Relaxed structures: Sb(0001) on PbF2(111) (fluorite structure)

The metal film is strained to fit the substrate, and the learned potential PET-MAD placed it. DFT then relaxed the substrate's upper half and the film's two nearest planes, with the rest of the film rigid.

The substrate's slab alone (42 F and 21 Pb atoms), relaxed in r2SCAN+rVV10:
63
Lattice="-10.4134 3.6073 0 -8.3307 -7.2146 0 0 0 31.7938" pbc="T T F"
F -12.498 -4.811 5.5
F -8.332 -4.811 5.5
F -14.58 -1.204 5.5
F -10.415 -1.204 5.5
F -6.25 -1.204 5.5
F -2.084 -1.204 5.5
F -8.332 2.404 5.5
Pb -10.418 -6.015 6.155
Pb -16.666 -2.408 6.155
Pb -12.5 -2.408 6.155
Pb -8.335 -2.408 6.155
Pb -4.17 -2.408 6.155
Pb -10.418 1.2 6.155
Pb -6.252 1.2 6.155
F -14.58 -3.608 7.05
F -10.415 -3.609 7.05
F -6.249 -3.608 7.05
F -12.497 -0.001 7.05
F -8.332 -0.001 7.05
F -4.167 -0.001 7.05
F -0.001 -0.001 7.05
F -10.415 -6.014 8.611
F -16.663 -2.406 8.611
F -12.498 -2.406 8.611
F -8.333 -2.406 8.611
F -4.167 -2.406 8.611
F -10.415 1.201 8.611
F -6.25 1.201 8.611
Pb -14.579 -3.607 9.525
Pb -10.413 -3.607 9.525
Pb -6.248 -3.607 9.525
Pb -12.496 0 9.525
Pb -8.331 0 9.525
Pb -4.165 0 9.525
Pb 0 0 9.525
F -12.498 -4.811 10.438
F -8.333 -4.811 10.438
F -14.581 -1.204 10.438
F -10.415 -1.204 10.438
F -6.25 -1.204 10.438
F -2.085 -1.204 10.438
F -8.333 2.403 10.438
F -14.582 -3.61 11.998
F -10.416 -3.61 11.998
F -6.251 -3.61 11.998
F -12.499 -0.003 11.998
F -8.333 -0.003 11.998
F -4.168 -0.003 11.998
F -0.003 -0.003 11.998
Pb -12.5 -4.812 12.892
Pb -8.335 -4.812 12.892
Pb -14.583 -1.204 12.892
Pb -10.417 -1.204 12.892
Pb -6.252 -1.204 12.892
Pb -2.087 -1.204 12.892
Pb -8.335 2.403 12.892
F -10.417 -6.015 13.55
F -16.665 -2.408 13.55
F -12.499 -2.408 13.55
F -8.334 -2.408 13.55
F -4.169 -2.408 13.55
F -10.417 1.199 13.55
F -6.251 1.199 13.55

The strained film alone (42 Sb atoms), relaxed in r2SCAN+rVV10:
42
Lattice="-10.4134 3.6073 0 -8.3307 -7.2146 0 0 0 31.7938" pbc="T T F"
Sb -7.411 -5.303 15.36
Sb -14.551 -4.272 15.36
Sb -10.684 -2.726 15.36
Sb -6.816 -1.18 15.36
Sb -13.956 -0.149 15.36
Sb -2.948 0.366 15.36
Sb -10.088 1.397 15.36
Sb -9.789 -4.954 16.948
Sb -16.93 -3.923 16.948
Sb -5.921 -3.408 16.948
Sb -13.062 -2.377 16.948
Sb -9.194 -0.831 16.948
Sb -5.326 0.715 16.948
Sb -12.467 1.746 16.948
Sb -12.168 -4.609 19.598
Sb -8.3 -3.063 19.598
Sb -15.441 -2.033 19.598
Sb -4.432 -1.517 19.598
Sb -11.573 -0.487 19.598
Sb -0.564 0.029 19.598
Sb -7.705 1.059 19.598
Sb -7.407 -5.296 21.109
Sb -14.548 -4.266 21.109
Sb -10.68 -2.72 21.109
Sb -6.812 -1.174 21.109
Sb -13.953 -0.143 21.109
Sb -2.945 0.372 21.109
Sb -10.085 1.403 21.109
Sb -9.788 -4.953 23.38
Sb -16.928 -3.922 23.38
Sb -5.92 -3.407 23.38
Sb -13.06 -2.376 23.38
Sb -9.193 -0.83 23.38
Sb -5.325 0.716 23.38
Sb -12.465 1.746 23.38
Sb -12.168 -4.609 24.89
Sb -8.3 -3.063 24.89
Sb -15.441 -2.033 24.89
Sb -4.432 -1.517 24.89
Sb -11.573 -0.487 24.89
Sb -0.564 0.029 24.89
Sb -7.705 1.059 24.89
